Relaxed point defects in Cd3Se2S (Cc)

Each is one defect in a periodic cell, named by the atoms that it adds and removes. Nearby atoms may have rearranged, and its site needn't be the most stable one. Unless it was free, the lattice is the bulk crystal's, which may come from another functional.

One interstitial B atom (BCd24S8Se16, charge +2, atomic moments summing to 0.6 μB), loosely relaxed in r2SCAN+rVV10:
49
Lattice="-6.1317 6.3831 6.943 -6.1317 -6.3831 6.943 8.6005 6.3831 6.9444" pbc="T T T"
Cd -1.217 3.043 3.411
Cd -1.385 -1.021 3.468
Se 1.233 3.26 4.329
S -2.506 1.083 4.364
Cd -1.852 5.157 6.666
Cd -2.218 0.639 6.77
Cd -2.458 -2.974 6.948
Cd -6.079 -1.161 6.948
Cd 1.322 3.198 6.956
Cd 4.755 5.309 7.033
B -4.31 5.925 7.739
S -3.71 -1.006 7.872
Se 0.01 1.13 7.93
Se 3.745 3.051 7.87
S 0.26 5.313 7.861
S 7.133 5.269 7.904
Se -4.004 4.019 7.954
Se -3.089 7.347 8.133
Cd -3.664 -0.947 10.421
Cd -0.026 5.384 10.393
Cd -7.256 1.085 10.485
Cd 3.587 3.074 10.485
Cd 3.681 7.429 10.494
Cd -0.054 9.476 10.515
Cd 0.021 1.045 10.58
Cd -3.765 3.288 10.723
Cd -3.578 7.438 10.875
Se -8.558 -1.116 11.139
S 2.447 0.987 11.317
S -4.868 1.105 11.286
Se -8.637 3.154 11.321
Se -1.238 3.237 11.288
Se 2.449 5.279 11.288
Se 2.452 9.588 11.312
Se -1.236 -1.103 11.351
S -1.147 7.39 11.424
Se -5.072 5.402 11.482
Cd 2.4 0.728 13.818
Cd -4.872 1.073 13.834
Cd -1.146 3.239 13.935
Cd 2.153 9.633 13.884
Cd -1.14 7.291 13.958
Cd -4.823 5.316 14.129
Se 1.38 3 14.693
Se -2.449 1.141 14.813
Se -6.155 3.153 14.822
S -2.393 5.272 14.799
Se 1.338 7.369 14.814
Cd -2.507 5.352 17.326

One interstitial N atom (Cd24NS8Se16, charge -3), relaxed in r2SCAN+rVV10:
49
Lattice="-6.1317 6.3831 6.943 -6.1317 -6.3831 6.943 8.6005 6.3831 6.9444" pbc="T T T"
Cd -0.97 -1.328 3.279
Cd -1.348 3.134 3.578
S -2.26 0.854 4.222
Se 1.195 3.272 4.359
Cd -2.305 0.936 6.749
Cd -2.23 5.366 6.815
Cd -6.045 -1.066 6.947
Cd 4.878 5.396 6.937
Cd 1.193 3.274 7.002
Cd -2.572 -3.125 7.151
Cd -6.074 3.303 7.378
Se -3.309 3.16 7.593
S 7.244 5.525 7.62
Se 3.71 3.164 7.785
S -3.665 -0.949 7.863
Se 0.068 1.084 7.942
S 0.075 5.359 7.916
N -6.034 3.303 9.535
Cd -7.038 1.54 10.303
Cd -4.017 3.217 10.29
Cd -3.709 -0.957 10.404
Cd 3.607 3.12 10.434
Cd -0.098 5.35 10.457
Cd -3.586 7.538 10.519
Cd -0.013 1.133 10.579
Cd 3.884 7.468 10.604
Cd 0.222 9.515 10.568
Se -8.35 -0.825 11.149
Se -1.204 -1.121 11.246
Se 2.432 5.339 11.243
S 2.441 1.026 11.25
Se -1.395 3.234 11.305
S -1.164 7.504 11.262
S -4.744 0.971 11.528
Se -8.791 3.263 11.512
Se 2.647 9.612 11.532
Se -4.729 5.524 11.603
Cd 2.482 1.042 13.796
Cd -1.317 7.301 13.8
Cd -1.183 3.285 13.924
Cd -4.87 1.03 13.992
Cd -4.763 5.313 14.155
Se 1.131 7.334 14.587
Se -9.798 0.976 14.823
Se 1.311 3.179 14.793
Se -2.404 1.153 14.902
Se -6.141 3.176 14.872
S -2.37 5.29 14.937
Cd -2.303 5.374 17.49

One interstitial N atom (Cd24NS8Se16, charge +3), loosely relaxed in r2SCAN+rVV10:
49
Lattice="-6.1317 6.3831 6.943 -6.1317 -6.3831 6.943 8.6005 6.3831 6.9444" pbc="T T T"
Cd -1.15 -1.035 3.545
Cd -1.181 3.092 3.56
S -2.392 0.997 4.413
Se 1.301 3.115 4.404
Cd -1.758 1.536 6.717
Cd -6.055 -5.493 6.877
Cd 1.471 3.227 7.039
Cd -2.381 5.255 6.981
Cd 5.073 5.304 7
S -4.572 0.412 7.432
S 0.004 5.161 7.793
Se -3.701 2.95 7.901
Se 3.93 3.111 7.904
S 7.418 5.362 7.95
Se 3.643 7.28 7.939
Se 0.341 1.009 7.98
N -3.997 -0.562 8.364
Cd 0.027 5.286 10.297
Cd 3.662 2.993 10.52
Cd -3.71 -1.034 10.633
Cd -7.259 0.988 10.551
Cd 0.077 1.029 10.613
Cd -3.641 3.019 10.611
Cd -3.48 7.39 10.575
Cd 3.806 7.462 10.554
Cd -0.017 9.444 10.553
Se 2.527 5.255 11.246
Se -8.574 -1.147 11.314
Se -1.202 -1.126 11.326
S 2.503 0.943 11.327
Se -8.553 3.182 11.273
Se -4.808 5.255 11.314
S -1.079 7.311 11.334
Se 2.5 9.571 11.326
S -4.905 1.017 11.445
Se -1.15 3.188 11.371
Cd 1.615 5.009 13.607
Cd -8.342 2.805 13.795
Cd -1.283 7.305 13.83
Cd -4.689 5.21 13.92
Cd 2.37 9.784 13.892
Cd -4.959 0.912 14.008
Cd -1.366 3.045 13.995
S -2.303 5.242 14.8
Se 1.434 7.389 14.806
Se -9.781 0.957 14.876
Se 1.161 2.882 14.851
Se -6.044 3.163 14.868
Cd -2.44 5.329 17.317

One interstitial N atom (Cd24NS8Se16, charge -2, atomic moments summing to 0.7 μB), relaxed in r2SCAN+rVV10:
49
Lattice="-6.1317 6.3831 6.943 -6.1317 -6.3831 6.943 8.6005 6.3831 6.9444" pbc="T T T"
Cd -1.123 -1.311 3.27
Cd -1.319 3.128 3.553
S -2.29 0.886 4.239
Se 1.218 3.198 4.356
Cd -2.299 0.926 6.766
Cd -2.239 5.385 6.823
Cd 4.897 5.409 6.939
Cd -6.037 -0.993 6.994
Cd 1.207 3.27 6.998
Cd -2.552 -3.113 7.17
Cd -6.01 3.407 7.343
Se -3.322 3.16 7.607
S 7.277 5.543 7.641
Se 3.713 3.211 7.827
S -3.654 -0.948 7.88
Se 0.1 1.048 7.883
S 0.071 5.349 7.904
N -6.072 3.289 9.581
Cd -3.953 3.088 10.26
Cd -3.692 -1.022 10.421
Cd -7.073 1.49 10.443
Cd -0.097 5.355 10.445
Cd 0.012 1.108 10.524
Cd 3.557 3.157 10.474
Cd -3.592 7.44 10.515
Cd 3.862 7.492 10.6
Cd 0.185 9.489 10.572
Se -8.386 -0.863 11.155
Se -1.188 -1.121 11.254
S 2.444 1.03 11.254
Se -1.365 3.211 11.273
Se 2.412 5.382 11.294
S -1.183 7.475 11.321
S -4.744 0.934 11.515
Se -8.816 3.262 11.524
Se -4.812 5.366 11.46
Se 2.625 9.638 11.506
Cd 2.481 1.098 13.796
Cd -1.192 3.294 13.893
Cd -1.242 7.395 13.871
Cd -4.852 1.012 13.995
Cd -4.756 5.261 14.055
Se 1.225 7.482 14.698
Se -9.798 0.991 14.818
Se 1.3 3.236 14.774
Se -2.389 1.164 14.894
Se -6.124 3.158 14.869
S -2.361 5.337 14.859
Cd -2.332 5.384 17.422

One interstitial N atom (Cd48NS16Se32, charge +1, atomic moments summing to 1.3 μB), relaxed in r2SCAN+rVV10:
97
Lattice="4.8973 0 -13.8867 -14.7323 0 -0.0013 -7.3661 12.7662 -0.0007" pbc="T T T"
Cd 1.128 3.205 -13.798
Cd -2.326 5.317 -13.812
Cd -9.815 9.661 -13.817
Cd -2.456 9.692 -13.8
Cd -6.064 11.629 -13.773
Cd -13.431 11.765 -13.777
N -6.695 5.332 -13.451
Se -7.328 1.192 -12.987
S 0.053 5.347 -12.967
Se -7.319 9.428 -12.979
S -11.032 11.715 -12.953
S -3.664 11.743 -12.952
Se 0.003 1.001 -12.94
Se -11.11 3.083 -12.937
Se -3.558 3.157 -12.942
Se -11.118 7.534 -12.931
Se -3.576 7.458 -12.933
Se -14.712 9.614 -12.943
S -7.955 5.322 -12.521
Cd -0.02 5.392 -10.435
Cd -11.042 11.757 -10.413
Cd -3.676 11.788 -10.413
Cd -7.254 1.062 -10.348
Cd 0.072 1.074 -10.305
Cd -11.104 3.129 -10.299
Cd -3.683 3.071 -10.314
Cd -11.004 7.445 -10.287
Cd -3.599 7.497 -10.299
Cd -14.749 9.493 -10.314
Cd -7.352 9.498 -10.34
Cd -7.383 5.382 -9.842
S -4.885 1.025 -9.478
S 2.465 1.037 -9.481
Se -1.197 3.231 -9.484
Se -12.29 5.314 -9.472
Se -4.835 5.307 -9.487
S -1.207 7.418 -9.485
Se -12.259 9.61 -9.478
Se -4.878 9.626 -9.473
Se -15.933 11.707 -9.507
Se -8.571 11.683 -9.502
Se -8.613 3.141 -9.425
S -8.619 7.495 -9.41
Cd -12.3 0.993 -6.948
Cd -4.919 0.996 -6.932
Cd -1.243 3.275 -6.853
Cd -15.957 7.383 -6.948
Cd -8.626 7.446 -6.861
Cd -12.316 9.66 -6.85
Cd -15.873 11.684 -6.875
Cd -8.508 11.732 -6.869
Cd -8.629 3.22 -6.783
Cd -12.194 5.314 -6.834
Cd -4.813 5.318 -6.837
Cd -4.924 9.657 -6.834
S -9.789 5.346 -6.05
Se -9.83 1.027 -6.016
Se -2.447 1.089 -6.013
Se -13.482 3.165 -6.028
Se -6.111 3.171 -6.025
S -2.428 5.351 -6.019
Se -13.49 7.452 -6.022
Se -6.123 7.452 -6.023
Se -17.157 9.542 -6.024
Se -9.821 9.61 -6.013
S -13.495 11.737 -6.008
S -6.126 11.727 -6.01
Cd -9.786 5.397 -3.526
Cd -2.466 5.392 -3.492
Cd -13.5 11.786 -3.474
Cd -6.137 11.756 -3.476
Cd -9.721 1.017 -3.395
Cd -2.39 1.071 -3.379
Cd -13.53 3.069 -3.404
Cd -6.137 3.121 -3.395
Cd -6.049 7.446 -3.39
Cd -13.425 7.492 -3.393
Cd -17.21 9.5 -3.393
Cd -9.811 9.548 -3.395
Se -11.007 3.217 -2.677
Se -14.697 5.308 -2.603
Se -7.342 5.31 -2.55
S -11.006 7.433 -2.638
Se -14.711 9.619 -2.553
S 0.011 1.023 -2.548
S -7.338 1.052 -2.546
Se -3.651 3.232 -2.539
S -3.659 7.421 -2.544
Se -7.328 9.594 -2.54
Se -18.407 11.686 -2.525
Se -11.039 11.703 -2.521
Cd -10.825 3.195 -0.097
Cd -15.187 5.313 -0.076
Cd -10.824 7.445 -0.148
Cd -14.703 0.987 -0.023
Cd -7.342 0.952 -0.016
Cd -18.484 7.444 -0.013

One interstitial C atom (CCd24S8Se16, charge +2), loosely relaxed in r2SCAN+rVV10:
49
Lattice="-6.1317 6.3831 6.943 -6.1317 -6.3831 6.943 8.6005 6.3831 6.9444" pbc="T T T"
Cd -1.168 -1.044 3.468
Cd -1.231 3.166 3.46
S -2.399 1.03 4.266
Se 1.225 3.086 4.431
Cd -2.02 1.573 6.625
Cd -6.068 -5.464 6.883
Cd -2.41 -3.153 6.971
Cd -6.131 3.253 6.962
Cd -2.376 5.369 7.02
Cd 1.272 3.183 7.101
Cd 5.114 5.312 7.07
C -3.437 -1.339 7.726
S 0.032 5.284 7.78
Se 0.096 0.974 7.927
Se -3.636 3.178 7.872
Se 3.77 3.193 7.859
S 7.485 5.311 7.883
S -4.209 -0.125 8.244
Cd 0.019 5.373 10.295
Cd -7.3 1 10.547
Cd 3.716 3.037 10.487
Cd -3.619 3.098 10.531
Cd -3.52 7.388 10.505
Cd 3.776 7.502 10.468
Cd 0.006 9.422 10.503
Cd 0.084 1.112 10.567
Cd -3.64 -1.079 11.243
Se 2.53 5.296 11.184
Se -8.593 -1.118 11.336
S 2.496 1.009 11.311
Se -8.527 3.196 11.308
Se -4.843 5.277 11.319
S -1.146 7.362 11.346
Se 2.5 9.605 11.303
Se -1.091 -1.102 11.362
S -4.888 1.06 11.371
Se -1.151 3.254 11.351
Cd 1.804 5.272 13.623
Cd -4.944 1.013 13.949
Cd -4.747 5.247 13.932
Cd -1.269 7.4 13.879
Cd -1.291 3.19 13.988
Se 1.255 3.051 14.745
Se -2.447 0.998 14.782
Se -9.77 1.099 14.819
Se -6.095 3.179 14.825
S -2.375 5.321 14.787
Se 1.237 7.482 14.832
Cd -2.453 5.377 17.309

One interstitial C atom (CCd24S8Se16, charge +4), relaxed in r2SCAN+rVV10:
49
Lattice="-6.1317 6.3831 6.943 -6.1317 -6.3831 6.943 8.6005 6.3831 6.9444" pbc="T T T"
Cd -1.187 -1.034 3.58
Cd -1.195 3.127 3.661
S -2.382 1.032 4.358
Se 1.33 3.212 4.371
Cd -2.661 0.997 6.856
Cd 1.003 3.224 6.928
Cd 5.243 5.706 6.896
Cd -2.401 -3.061 7.082
Cd -5.98 -1.034 7.064
Cd -6.088 3.224 7.088
Cd -2.319 5.252 7.081
Cd -6.048 -5.394 7.658
Se -0.169 1.079 7.748
S 0.095 5.343 7.817
S -3.635 -1.057 7.898
Se -3.632 3.174 7.896
S 7.415 5.264 7.95
Se 3.551 2.675 8.061
Cd -0.22 1.041 10.312
Cd 0.027 5.379 10.304
Cd -3.708 -0.976 10.413
Cd 0.007 9.505 10.399
Cd -7.283 1.06 10.534
Cd -3.717 3.084 10.504
Cd -3.585 7.46 10.462
Cd 3.863 7.459 10.52
S 2.613 1.075 10.565
Cd 3.812 3.5 10.717
S -1.178 7.416 11.158
Se -1.207 -1.134 11.344
S -4.889 1.035 11.292
Se -1.183 3.259 11.283
Se -4.804 5.318 11.294
Se -8.503 -1.069 11.396
Se -8.497 3.195 11.396
Se 2.399 5.462 11.397
Se 2.405 9.451 11.416
Cd -0.87 7.399 13.554
Cd -4.943 0.989 13.777
Cd -0.96 2.813 13.78
Cd -5.065 5.365 13.854
Se -9.652 1.073 14.768
Se -2.508 1.051 14.843
Se -6.014 3.157 14.761
Se 1.307 3.234 14.879
Se 1.3 7.44 14.871
S -2.603 5.957 15.1
C -2.939 7.434 15.896
Cd -2.335 5.042 17.657

One interstitial C atom (CCd24S8Se16), loosely relaxed in r2SCAN+rVV10:
49
Lattice="-6.1317 6.3831 6.943 -6.1317 -6.3831 6.943 8.6005 6.3831 6.9444" pbc="T T T"
Cd -1.308 -0.968 3.54
Cd -1.388 3.237 3.64
S -2.494 1.087 4.419
Se 1.156 3.274 4.406
Cd -2.496 -3.065 7.047
Cd -6.084 -1.044 7.022
Cd -2.48 1.014 6.962
Cd 1.162 3.251 7.038
Cd -6.093 -5.429 7.089
Cd -6.126 3.349 7.098
Cd -2.346 5.342 7.051
Cd 4.922 5.32 7.068
Se 0.018 1.016 7.799
S -3.693 -1.006 7.886
Se 3.672 3.137 7.901
Se -3.636 3.196 7.88
S 0.051 5.368 7.869
S 7.32 5.357 7.936
Cd -3.737 -0.972 10.426
Cd 0.007 1.05 10.413
Cd -0.031 5.422 10.412
Cd -0.094 9.524 10.437
Cd -3.877 3.135 10.495
Cd -3.746 7.478 10.541
Cd 3.725 7.538 10.519
Cd -7.413 1.002 10.586
Cd 3.614 3.121 10.556
Se -1.302 3.224 11.132
Se 2.44 5.367 11.328
S -1.295 7.448 11.265
Se -1.265 -1.059 11.363
Se -8.825 -1.033 11.399
S -4.979 1.035 11.351
Se -8.621 3.225 11.357
Se -4.964 5.331 11.406
Se 2.348 9.582 11.427
S 2.293 1.197 11.519
Cd -0.954 2.964 13.656
Cd -1.009 7.66 13.724
Cd -4.936 1.048 13.891
Cd -4.588 5.3 14.04
Se -2.442 1.138 14.809
Se -6.116 3.225 14.769
S -1.188 5.275 14.838
Se -9.746 1.096 14.859
Se 1.369 3.145 14.893
Se 1.35 7.526 14.883
C -2.791 5.397 15.276
Cd -2.855 5.5 17.464

One interstitial C atom (CCd24S8Se16, charge -2), loosely relaxed in r2SCAN+rVV10:
49
Lattice="-6.1317 6.3831 6.943 -6.1317 -6.3831 6.943 8.6005 6.3831 6.9444" pbc="T T T"
Cd -1.336 -1.105 3.578
Cd -1.399 3.246 3.782
S -2.52 1.025 4.29
Se 1.226 3.25 4.306
Cd 5.314 5.599 6.724
Cd -2.59 0.944 6.812
Cd -2.414 -3.133 6.947
Cd 1.404 3.297 6.943
Cd -2.281 5.25 7.034
Se -0.016 1.082 7.343
Cd -5.869 -5.458 7.502
Se 3.958 3.365 7.535
S -3.686 -1.104 7.778
Se -3.655 3.133 7.796
S 0.124 5.305 7.83
Cd 0.284 1.031 9.933
Cd 3.533 2.816 10.112
Cd -3.674 -1.002 10.328
Cd -3.67 3.102 10.443
Cd 0.048 5.288 10.41
Cd 3.663 7.442 10.417
Cd -7.32 1.03 10.466
Cd 0.015 9.506 10.465
Cd -3.529 7.456 10.692
C 2.295 1.16 10.765
Se -1.154 -0.975 11.058
Se -1.182 3.096 11.16
Se 2.568 5.196 11.182
S -4.901 1.022 11.265
Se -8.712 3.119 11.284
Se -4.905 5.278 11.254
S -1.084 7.386 11.328
Se 2.526 9.665 11.253
Se -8.774 -0.959 11.395
S 1.731 1.64 12.371
Cd -4.851 0.975 13.813
Cd -1.043 3.217 13.811
Cd 2.511 5.119 13.813
Cd -4.695 5.277 13.898
Cd -1.162 7.381 13.888
Cd 2.434 9.583 13.884
Se -2.37 1.092 14.7
Se -6.034 3.156 14.737
S -2.318 5.289 14.722
Se 1.344 7.349 14.757
S 1.34 11.601 14.946
Se -9.49 1.046 15.005
Se 1.258 3.206 15.095
Cd -2.752 5.723 17.299

One interstitial C atom (CCd24S8Se16, charge -1, atomic moments summing to 0.6 μB), relaxed in r2SCAN+rVV10:
49
Lattice="-6.1317 6.3831 6.943 -6.1317 -6.3831 6.943 8.6005 6.3831 6.9444" pbc="T T T"
Cd -1.337 -1.134 3.602
Cd -1.332 3.212 3.727
S -2.464 1.019 4.326
Se 1.267 3.26 4.276
Cd 5.142 5.466 6.805
Cd -2.495 -3.179 6.937
Cd -6.052 -1.252 6.895
Cd -2.519 0.945 6.853
Cd 1.299 3.286 6.905
Cd -2.319 5.264 7.019
Cd -6.063 -5.589 7.544
Se 0.032 1.056 7.53
Se 3.862 3.246 7.472
S -3.659 -1.099 7.792
Se -3.647 3.126 7.801
S 0.09 5.315 7.81
Cd 0.294 1.168 10.122
Cd 3.527 3.032 10.051
Cd -3.602 -0.979 10.34
Cd -3.674 3.1 10.441
Cd 0.053 5.349 10.375
Cd 3.734 7.497 10.423
Cd 0.024 9.527 10.441
Cd -7.293 1.027 10.452
Cd -3.54 7.445 10.625
C 2.494 1.196 10.732
Se -1.075 -0.932 11.116
Se -1.175 3.172 11.209
Se 2.562 5.288 11.196
S -4.879 1.019 11.266
Se -8.739 3.087 11.259
Se -4.908 5.279 11.26
S -1.103 7.415 11.287
Se 2.529 9.685 11.25
Se -8.711 -0.996 11.361
S 1.998 1.76 12.282
Cd -4.875 0.986 13.814
Cd -1.148 7.308 13.834
Cd -1.103 3.241 13.861
Cd -4.733 5.245 13.898
Cd 2.452 9.547 13.874
Se -2.39 1.087 14.71
Se -6.103 3.142 14.722
S -2.357 5.286 14.733
Se 1.331 7.332 14.745
Se -9.642 1.014 14.937
S 1.222 11.499 14.945
Se 1.255 3.174 15.026
Cd -2.641 5.681 17.318

One interstitial C atom (CCd24S8Se16, charge +3, atomic moments summing to 0.5 μB), loosely relaxed in r2SCAN+rVV10:
49
Lattice="-6.1317 6.3831 6.943 -6.1317 -6.3831 6.943 8.6005 6.3831 6.9444" pbc="T T T"
Cd -1.197 -1.029 3.579
Cd -1.209 3.116 3.654
S -2.406 1.029 4.365
Se 1.305 3.21 4.369
Cd -2.606 0.992 6.883
Cd 5.201 5.635 6.901
Cd 1.081 3.213 6.961
Cd -2.394 -3.057 7.083
Cd -5.987 -1.032 7.052
Cd -6.093 3.231 7.058
Cd -2.325 5.247 7.079
Cd -6.054 -5.392 7.633
Se -0.141 1.062 7.758
S 0.08 5.33 7.821
S -3.644 -1.057 7.894
Se -3.644 3.168 7.886
S 7.406 5.269 7.941
Se 3.54 2.728 8.032
Cd -0.068 1.048 10.345
Cd 0.013 5.37 10.315
Cd -3.712 -0.984 10.415
Cd -0.002 9.506 10.404
Cd -7.286 1.056 10.528
Cd -3.736 3.094 10.5
Cd -3.582 7.459 10.481
Cd 3.833 7.464 10.535
S 2.589 1.091 10.575
Cd 3.812 3.445 10.687
S -1.171 7.416 11.187
Se -1.209 -1.116 11.328
S -4.889 1.033 11.304
Se -1.204 3.24 11.274
Se -4.827 5.323 11.303
Se -8.497 -1.075 11.399
Se -8.489 3.196 11.402
Se 2.406 5.432 11.386
Se 2.421 9.504 11.385
Cd -0.91 7.383 13.61
Cd -4.968 0.99 13.797
Cd -0.992 2.808 13.775
Cd -4.926 5.374 13.9
Se -2.514 1.023 14.848
Se -9.658 1.073 14.777
Se -6.017 3.179 14.76
Se 1.289 3.23 14.864
Se 1.313 7.448 14.862
S -2.626 5.955 15.065
C -2.964 7.458 15.875
Cd -2.331 5.12 17.603

One interstitial C atom (CCd48S16Se32, charge +1, atomic moments summing to 0.6 μB), relaxed in r2SCAN+rVV10:
97
Lattice="4.8973 0 -13.8867 -14.7323 0 -0.0013 -7.3661 12.7662 -0.0007" pbc="T T T"
Cd 1.21 3.291 -13.818
Cd -2.385 5.307 -13.823
Cd -9.882 9.639 -13.834
Cd -2.38 9.718 -13.812
Cd -13.42 11.665 -13.781
Cd -6.058 11.699 -13.768
Cd -9.74 5.323 -13.668
S -6.251 5.297 -13.109
Se -11.042 3.152 -12.955
S -0.004 5.337 -12.956
S -11.026 11.724 -12.957
S -3.662 11.722 -12.951
Se -7.401 1.027 -12.945
Se 0.063 1.081 -12.94
Se -3.554 3.095 -12.942
Se -11.067 7.469 -12.945
Se -3.572 7.504 -12.94
Se -14.664 9.521 -12.942
Se -7.389 9.555 -12.936
C -7.754 5.354 -12.584
Cd -0.039 5.384 -10.416
Cd -11.077 11.752 -10.416
Cd -3.717 11.79 -10.412
Cd -7.28 1.047 -10.296
Cd 0.015 1.091 -10.306
Cd -11.144 3.083 -10.326
Cd -3.785 3.143 -10.296
Cd -7.614 5.386 -10.253
Cd -3.687 7.416 -10.285
Cd -11.06 7.486 -10.312
Cd -14.816 9.467 -10.315
Cd -7.382 9.496 -10.284
S -4.903 1.027 -9.483
S 2.407 1.024 -9.475
Se -8.656 3.137 -9.463
Se -1.273 3.241 -9.495
Se -12.297 5.307 -9.503
Se -5.046 5.309 -9.493
S -1.276 7.395 -9.49
Se -12.326 9.624 -9.476
Se -4.896 9.611 -9.486
Se -15.977 11.685 -9.511
Se -8.608 11.693 -9.509
S -8.676 7.494 -9.437
Cd -15.999 7.362 -6.951
Cd -12.322 0.998 -6.935
Cd -4.94 0.987 -6.94
Cd -1.276 3.281 -6.862
Cd -12.231 5.312 -6.87
Cd -8.632 7.388 -6.897
Cd -15.895 11.659 -6.88
Cd -8.529 11.737 -6.876
Cd -8.64 3.26 -6.829
Cd -4.85 5.315 -6.845
Cd -12.34 9.646 -6.843
Cd -4.951 9.658 -6.85
Se -9.83 1.035 -6.077
Se -9.828 9.585 -6.078
Se -2.47 1.084 -6.017
Se -13.516 3.17 -6.023
Se -6.138 3.159 -6.029
S -9.839 5.338 -6.03
S -2.462 5.343 -5.987
Se -13.527 7.442 -6.023
Se -6.148 7.457 -6.02
Se -17.189 9.53 -6.024
S -13.516 11.727 -6.013
S -6.148 11.727 -6.012
Cd -9.734 0.992 -3.469
Cd -9.804 5.392 -3.495
Cd -9.838 9.564 -3.477
Cd -13.522 11.775 -3.482
Cd -6.154 11.76 -3.48
Cd -2.41 1.057 -3.385
Cd -13.607 3.116 -3.397
Cd -6.161 3.105 -3.401
Cd -2.436 5.385 -3.443
Cd -13.497 7.438 -3.394
Cd -6.062 7.457 -3.391
Cd -17.228 9.493 -3.396
Se -11.044 3.184 -2.716
S -11.045 7.453 -2.672
S -0.008 1.024 -2.555
Se -3.668 3.222 -2.555
Se -7.356 5.309 -2.557
Se -14.728 9.608 -2.567
Se -7.367 9.599 -2.552
S -7.368 1.037 -2.548
S -3.673 7.414 -2.547
Se -18.421 11.685 -2.531
Se -11.061 11.689 -2.521
Se -14.704 5.307 -2.437
Cd -10.734 7.893 -0.265
Cd -10.721 2.687 -0.231
Cd -7.258 0.915 -0.019
Cd -14.775 0.997 -0.034
Cd -18.416 7.344 -0.02
